Relaxed crystal structures

CsIr4Si4 (Cmmm), relaxed in r2SCAN:
{"group": "Cmmm", "cell": {"a": 14.801, "b": 5.763, "c": 5.764}, "sites": [["Cs", "2a", 0, 0, 0], ["Ir", "8m", 0.25, 0.25, 0.25], ["Si", "4g", 0.3271, 0, 0], ["Si", "4h", 0.1732, 0, 0.5]]}

KIr4Si4 (P4/mmm), relaxed in r2SCAN:
{"group": "P4/mmm", "cell": {"a": 4.067, "c": 8.367}, "sites": [["K", "1a", 0, 0, 0], ["Ir", "4i", 0, 0.5, 0.3258], ["Si", "2h", 0.5, 0.5, 0.1537], ["Si", "1b", 0, 0, 0.5], ["Si", "1d", 0.5, 0.5, 0.5]]}

KIr4Si3 (P4/mmm), relaxed in r2SCAN:
{"group": "P4/mmm", "cell": {"a": 4.049, "c": 8.765}, "sites": [["K", "1a", 0, 0, 0], ["Ir", "4i", 0, 0.5, 0.339], ["Si", "2h", 0.5, 0.5, 0.2095], ["Si", "1b", 0, 0, 0.5]]}

NaIr4Si4 (P4/mmm), relaxed in r2SCAN:
{"group": "P4/mmm", "cell": {"a": 4.039, "c": 8.147}, "sites": [["Na", "1a", 0, 0, 0], ["Ir", "4i", 0, 0.5, 0.3198], ["Si", "2h", 0.5, 0.5, 0.1449], ["Si", "1b", 0, 0, 0.5], ["Si", "1d", 0.5, 0.5, 0.5]]}

Ir2InSi2 (I4/mmm), relaxed in r2SCAN:
{"group": "I4/mmm", "cell": {"a": 4.142, "c": 9.538}, "sites": [["In", "2a", 0, 0, 0], ["Ir", "4d", 0, 0.5, 0.25], ["Si", "4e", 0, 0, 0.3768]]}

LiIr2Si2 (I4/mmm), relaxed in r2SCAN:
{"group": "I4/mmm", "cell": {"a": 4.039, "c": 9.588}, "sites": [["Li", "2a", 0, 0, 0], ["Ir", "4d", 0, 0.5, 0.25], ["Si", "4e", 0, 0, 0.3769]]}

NaIr2Si2 (P4/nmm), relaxed in r2SCAN:
{"group": "P4/nmm", "origin": 2, "cell": {"a": 4.039, "c": 9.925}, "sites": [["Na", "2c", 0.25, 0.25, 0.246], ["Ir", "2a", 0.75, 0.25, 0], ["Ir", "2c", 0.25, 0.25, 0.6298], ["Si", "2b", 0.75, 0.25, 0.5], ["Si", "2c", 0.25, 0.25, 0.8739]]}

NaIr2Si2 (P4/mbm), relaxed in r2SCAN:
{"group": "P4/mbm", "cell": {"a": 7.245, "c": 2.73}, "sites": [["Na", "2a", 0, 0, 0], ["Ir", "4h", 0.1457, 0.6457, 0.5], ["Si", "4g", 0.3534, 0.8534, 0]]}
